Relaxed structures from a DFT study of a single Rh adatom at a B step (with a triangular microfacet), with Mn in every second site of its edge, of Rh(111)

They can include metastable forms and reference structures, such as a clean host or a free molecule. Learned potentials proposed many of the starting structures, and made any amorphous part.

A clean slab (Mn2Rh94, net moment 11.4 μB), relaxed in r2SCAN+rVV10 with the first 48 atoms held:
96
Lattice="10.7147 0 0 0 12.564 0 0 0 24.8" pbc="T T F"
Rh 0 4.569 2
Rh 2.679 4.569 2
Rh 5.357 4.569 2
Rh 8.036 4.569 2
Rh 1.339 6.853 2.404
Rh 4.018 6.853 2.404
Rh 6.697 6.853 2.404
Rh 9.375 6.853 2.404
Rh 0 9.137 2.808
Rh 2.679 9.137 2.808
Rh 5.357 9.137 2.808
Rh 8.036 9.137 2.808
Rh 1.339 11.422 3.212
Rh 4.018 11.422 3.212
Rh 6.697 11.422 3.212
Rh 9.375 11.422 3.212
Rh 0 1.142 3.615
Rh 2.679 1.142 3.615
Rh 5.357 1.142 3.615
Rh 8.036 1.142 3.615
Rh 1.339 3.427 4.019
Rh 4.018 3.427 4.019
Rh 6.697 3.427 4.019
Rh 9.375 3.427 4.019
Rh 0 5.711 4.423
Rh 2.679 5.711 4.423
Rh 5.357 5.711 4.423
Rh 8.036 5.711 4.423
Rh 1.339 7.995 4.827
Rh 4.018 7.995 4.827
Rh 6.697 7.995 4.827
Rh 9.375 7.995 4.827
Rh 0 10.28 5.231
Rh 2.679 10.28 5.231
Rh 5.357 10.28 5.231
Rh 8.036 10.28 5.231
Rh 1.339 0 5.634
Rh 4.018 0 5.634
Rh 6.697 0 5.634
Rh 9.375 0 5.634
Rh 0 2.284 6.038
Rh 2.679 2.284 6.038
Rh 5.357 2.284 6.038
Rh 8.036 2.284 6.038
Rh 1.339 4.569 6.442
Rh 4.018 4.569 6.442
Rh 6.697 4.569 6.442
Rh 9.375 4.569 6.442
Rh -0.001 6.847 6.822
Rh 2.679 6.847 6.822
Rh 5.357 6.847 6.822
Rh 8.037 6.847 6.822
Rh 1.339 9.132 7.224
Rh 4.018 9.12 7.245
Rh 6.697 9.132 7.224
Rh 9.375 9.12 7.245
Rh 2.68 11.41 7.627
Rh 5.356 11.41 7.627
Rh 8.037 11.41 7.627
Rh 10.713 11.41 7.627
Rh 1.339 1.121 8.039
Rh 4.018 1.128 8.046
Rh 6.697 1.121 8.039
Rh 9.375 1.128 8.046
Rh -0.001 3.405 8.428
Rh 2.679 3.405 8.428
Rh 5.357 3.405 8.428
Rh 8.037 3.405 8.428
Rh 1.339 5.717 8.836
Rh 4.018 5.711 8.841
Rh 6.697 5.717 8.836
Rh 9.375 5.711 8.841
Rh 0.004 8.023 9.29
Rh 2.675 8.023 9.29
Rh 5.361 8.023 9.29
Rh 8.032 8.023 9.29
Rh 1.339 10.299 9.635
Rh 4.018 10.282 9.627
Rh 6.697 10.299 9.635
Rh 9.375 10.282 9.627
Rh 0 12.559 10.03
Rh 2.679 12.559 10.03
Rh 5.357 12.559 10.03
Rh 8.036 12.559 10.03
Rh 1.339 2.267 10.426
Rh 4.018 2.287 10.425
Rh 6.697 2.267 10.426
Rh 9.375 2.287 10.425
Rh 0.007 4.533 10.813
Rh 2.672 4.533 10.813
Rh 5.364 4.533 10.813
Rh 8.029 4.533 10.813
Rh 1.339 6.768 11.158
Mn 4.018 6.831 11.241
Rh 6.697 6.768 11.158
Mn 9.375 6.831 11.241

A clean slab (Mn2Rh94, net moment 6.2 μB), relaxed in PBEsol with the first 48 atoms held:
96
Lattice="10.692 0 0 0 12.5375 0 0 0 24.7477" pbc="T T F"
Rh 0 4.559 1.996
Rh 2.673 4.559 1.996
Rh 5.346 4.559 1.996
Rh 8.019 4.559 1.996
Rh 1.337 6.839 2.399
Rh 4.01 6.839 2.399
Rh 6.683 6.839 2.399
Rh 9.355 6.839 2.399
Rh 0 9.118 2.802
Rh 2.673 9.118 2.802
Rh 5.346 9.118 2.802
Rh 8.019 9.118 2.802
Rh 1.337 11.398 3.205
Rh 4.01 11.398 3.205
Rh 6.683 11.398 3.205
Rh 9.355 11.398 3.205
Rh 0 1.14 3.608
Rh 2.673 1.14 3.608
Rh 5.346 1.14 3.608
Rh 8.019 1.14 3.608
Rh 1.337 3.419 4.011
Rh 4.01 3.419 4.011
Rh 6.683 3.419 4.011
Rh 9.355 3.419 4.011
Rh 0 5.699 4.414
Rh 2.673 5.699 4.414
Rh 5.346 5.699 4.414
Rh 8.019 5.699 4.414
Rh 1.337 7.978 4.817
Rh 4.01 7.978 4.817
Rh 6.683 7.978 4.817
Rh 9.355 7.978 4.817
Rh 0 10.258 5.22
Rh 2.673 10.258 5.22
Rh 5.346 10.258 5.22
Rh 8.019 10.258 5.22
Rh 1.337 0 5.622
Rh 4.01 0 5.622
Rh 6.683 0 5.622
Rh 9.355 0 5.622
Rh 0 2.28 6.026
Rh 2.673 2.28 6.026
Rh 5.346 2.28 6.026
Rh 8.019 2.28 6.026
Rh 1.337 4.559 6.429
Rh 4.01 4.559 6.429
Rh 6.683 4.559 6.429
Rh 9.355 4.559 6.429
Rh 0 6.834 6.803
Rh 2.673 6.834 6.803
Rh 5.346 6.834 6.803
Rh 8.019 6.834 6.803
Rh 1.337 9.113 7.204
Rh 4.01 9.103 7.225
Rh 6.683 9.113 7.204
Rh 9.355 9.103 7.225
Rh 2.674 11.389 7.605
Rh 5.345 11.389 7.605
Rh 8.02 11.389 7.605
Rh 10.691 11.389 7.605
Rh 1.337 1.121 8.017
Rh 4.01 1.127 8.024
Rh 6.683 1.121 8.017
Rh 9.355 1.127 8.024
Rh 0 3.397 8.408
Rh 2.673 3.397 8.408
Rh 5.346 3.397 8.408
Rh 8.019 3.397 8.408
Rh 1.337 5.703 8.813
Rh 4.01 5.701 8.82
Rh 6.683 5.703 8.813
Rh 9.355 5.701 8.82
Rh -0.001 8.007 9.275
Rh 2.674 8.007 9.275
Rh 5.345 8.007 9.275
Rh 8.02 8.007 9.275
Rh 1.337 10.277 9.601
Rh 4.01 10.268 9.598
Rh 6.683 10.277 9.601
Rh 9.355 10.268 9.598
Rh 0.001 -0.001 9.998
Rh 2.672 -0.001 9.998
Rh 5.347 -0.001 9.998
Rh 8.018 -0.001 9.998
Rh 1.337 2.257 10.393
Rh 4.01 2.289 10.395
Rh 6.683 2.257 10.393
Rh 9.355 2.289 10.395
Rh 0.006 4.526 10.782
Rh 2.667 4.526 10.782
Rh 5.352 4.526 10.782
Rh 8.013 4.526 10.782
Rh 1.337 6.745 11.123
Rh 6.683 6.745 11.123
Mn 4.01 6.768 11.129
Mn 9.355 6.768 11.129

A clean slab (Mn2Rh94, net moment 6.4 μB), relaxed in RPBE with the first 48 atoms held:
96
Lattice="10.9002 0 0 0 12.7817 0 0 0 25.2295" pbc="T T F"
Rh 0 4.648 2.035
Rh 2.725 4.648 2.035
Rh 5.45 4.648 2.035
Rh 8.175 4.648 2.035
Rh 1.363 6.972 2.445
Rh 4.088 6.972 2.445
Rh 6.813 6.972 2.445
Rh 9.538 6.972 2.445
Rh 0 9.296 2.856
Rh 2.725 9.296 2.856
Rh 5.45 9.296 2.856
Rh 8.175 9.296 2.856
Rh 1.363 11.62 3.267
Rh 4.088 11.62 3.267
Rh 6.813 11.62 3.267
Rh 9.538 11.62 3.267
Rh 0 1.162 3.678
Rh 2.725 1.162 3.678
Rh 5.45 1.162 3.678
Rh 8.175 1.162 3.678
Rh 1.363 3.486 4.089
Rh 4.088 3.486 4.089
Rh 6.813 3.486 4.089
Rh 9.538 3.486 4.089
Rh 0 5.81 4.5
Rh 2.725 5.81 4.5
Rh 5.45 5.81 4.5
Rh 8.175 5.81 4.5
Rh 1.363 8.134 4.91
Rh 4.088 8.134 4.91
Rh 6.813 8.134 4.91
Rh 9.538 8.134 4.91
Rh 0 10.458 5.321
Rh 2.725 10.458 5.321
Rh 5.45 10.458 5.321
Rh 8.175 10.458 5.321
Rh 1.363 0 5.732
Rh 4.088 0 5.732
Rh 6.813 0 5.732
Rh 9.538 0 5.732
Rh 0 2.324 6.143
Rh 2.725 2.324 6.143
Rh 5.45 2.324 6.143
Rh 8.175 2.324 6.143
Rh 1.363 4.648 6.554
Rh 4.088 4.648 6.554
Rh 6.813 4.648 6.554
Rh 9.538 4.648 6.554
Rh -0.001 6.964 6.933
Rh 2.726 6.964 6.933
Rh 5.45 6.964 6.933
Rh 8.176 6.964 6.933
Rh 1.363 9.289 7.337
Rh 6.813 9.289 7.337
Rh 4.088 9.278 7.362
Rh 9.538 9.278 7.362
Rh 2.726 11.61 7.748
Rh 5.449 11.61 7.748
Rh 8.177 11.61 7.748
Rh 10.899 11.61 7.748
Rh 1.363 1.141 8.17
Rh 4.088 1.148 8.177
Rh 6.813 1.141 8.17
Rh 9.538 1.148 8.177
Rh -0.001 3.463 8.569
Rh 2.726 3.463 8.569
Rh 5.449 3.463 8.569
Rh 8.176 3.463 8.569
Rh 1.363 5.818 8.988
Rh 4.088 5.812 8.989
Rh 6.813 5.818 8.988
Rh 9.538 5.812 8.989
Rh 0.002 8.163 9.45
Rh 2.724 8.163 9.45
Rh 5.452 8.163 9.45
Rh 8.174 8.163 9.45
Rh 1.363 10.479 9.784
Rh 4.088 10.465 9.779
Rh 6.813 10.479 9.784
Rh 9.538 10.465 9.779
Rh 0.001 12.78 10.191
Rh 2.724 12.78 10.191
Rh 5.451 12.78 10.191
Rh 8.174 12.78 10.191
Rh 1.363 2.298 10.594
Rh 4.088 2.334 10.596
Rh 6.813 2.298 10.594
Rh 9.538 2.334 10.596
Rh 0.009 4.608 10.992
Rh 2.717 4.608 10.992
Rh 5.459 4.608 10.992
Rh 8.167 4.608 10.992
Rh 1.363 6.879 11.346
Rh 6.813 6.879 11.346
Mn 4.088 6.917 11.381
Mn 9.538 6.917 11.381
